Relaxed surfaces of ScZn2 (P63/mmc)

Miller indices refer to the conventional cell with roughly a = 5.2 Å, c = 8.4 Å. A slab's termination, or an adsorbate's site, needn't be the most stable one. Unless it was free, the lattice is the bulk crystal's, which may come from another functional.

A (20-21) slab (40 Sc and 80 Zn atoms), relaxed in r2SCAN:
120
Lattice="10.4338 0 0 2.6085 17.4147 0 0 0 25.8082" pbc="T T F"
Zn 10.433 3.922 7.808
Sc 2.603 0.107 8.076
Sc 7.831 0.109 8.078
Zn 10.434 1.486 8.28
Zn 5.217 1.564 8.349
Sc 2.606 13.08 8.349
Sc 7.828 13.079 8.346
Zn 3.896 10.374 8.426
Zn 6.539 10.374 8.426
Zn 9.123 10.374 8.424
Zn 11.745 10.374 8.424
Zn 5.217 14.724 8.583
Zn 10.434 14.725 8.588
Zn 1.332 5.879 8.744
Zn 9.102 5.879 8.744
Zn 5.217 8.137 8.675
Zn 10.434 8.105 8.661
Sc 2.704 3.227 8.774
Sc 7.729 3.229 8.774
Zn 3.95 5.889 8.808
Zn 6.484 5.89 8.808
Sc 2.609 16.141 9.169
Sc 7.825 16.132 9.158
Zn 10.433 12.248 9.592
Zn 5.218 12.251 9.576
Sc 2.601 8.208 9.993
Sc 7.833 8.208 9.997
Zn 1.272 1.072 10.524
Zn 3.94 1.07 10.533
Zn 6.493 1.071 10.532
Zn 9.162 1.073 10.524
Sc 5.217 3.737 10.546
Sc 10.434 3.724 10.512
Zn 5.218 9.803 10.634
Zn 10.433 9.782 10.636
Zn 5.212 16.274 10.772
Zn 10.438 16.276 10.771
Zn 2.609 5.298 10.888
Zn 7.826 5.299 10.888
Sc 2.604 11.3 10.93
Sc 7.83 11.299 10.93
Zn 3.888 14.041 10.876
Zn 6.545 14.042 10.873
Zn 9.104 14.042 10.875
Zn 11.765 14.041 10.879
Sc 10.434 6.844 11.273
Sc 5.216 6.854 11.293
Zn 2.611 2.877 11.834
Zn 7.823 2.879 11.832
Sc 2.609 16.342 12.313
Sc 7.825 16.349 12.305
Sc 5.218 11.938 12.623
Sc 10.433 11.93 12.644
Zn 3.935 9.173 12.692
Zn 6.499 9.173 12.693
Zn 9.158 9.171 12.707
Zn 11.71 9.171 12.706
Zn 2.611 0.461 12.802
Zn 7.823 0.465 12.799
Zn 2.611 6.95 12.904
Zn 7.823 6.949 12.905
Zn 2.611 13.433 13.009
Zn 7.823 13.438 13.006
Zn 1.276 4.728 13.101
Zn 3.935 4.725 13.115
Zn 6.499 4.725 13.116
Zn 9.158 4.728 13.102
Sc 5.216 1.961 13.185
Sc 10.434 1.968 13.165
Sc 5.217 14.964 13.503
Sc 10.434 14.971 13.495
Zn 2.611 11.019 13.976
Zn 7.823 11.021 13.974
Sc 5.217 7.045 14.515
Sc 10.434 7.054 14.535
Sc 2.604 2.599 14.879
Sc 7.829 2.599 14.879
Zn 2.608 8.6 14.921
Zn 7.825 8.6 14.921
Zn 3.939 17.271 14.934
Zn 6.498 17.271 14.936
Zn 9.154 17.272 14.932
Zn 11.711 17.272 14.93
Zn 2.604 15.037 15.037
Zn 7.83 15.039 15.037
Zn 5.216 4.096 15.174
Zn 10.434 4.116 15.173
Sc 5.217 10.161 15.262
Sc 10.434 10.174 15.296
Zn 3.94 12.828 15.276
Zn 6.494 12.829 15.275
Zn 9.161 12.826 15.284
Zn 11.706 12.826 15.285
Sc 2.601 5.691 15.811
Sc 7.833 5.69 15.815
Zn 5.216 1.647 16.232
Zn 10.434 1.65 16.216
Sc 10.433 15.172 16.639
Sc 5.217 15.181 16.65
Zn 3.95 8.008 17
Zn 6.484 8.009 17
Sc 2.705 10.669 17.034
Sc 7.729 10.671 17.034
Zn 5.217 5.762 17.133
Zn 10.434 5.793 17.147
Zn 1.332 8.019 17.064
Zn 9.102 8.02 17.065
Zn 2.608 16.588 17.22
Zn 7.825 16.589 17.226
Zn 1.311 3.524 17.384
Zn 3.895 3.524 17.382
Zn 6.538 3.524 17.382
Zn 9.123 3.524 17.384
Sc 2.606 0.82 17.462
Sc 7.827 0.818 17.459
Zn 5.217 12.334 17.459
Zn 10.433 12.413 17.529
Sc 2.603 13.789 17.73
Sc 7.831 13.791 17.732
Zn 10.434 9.977 18.001
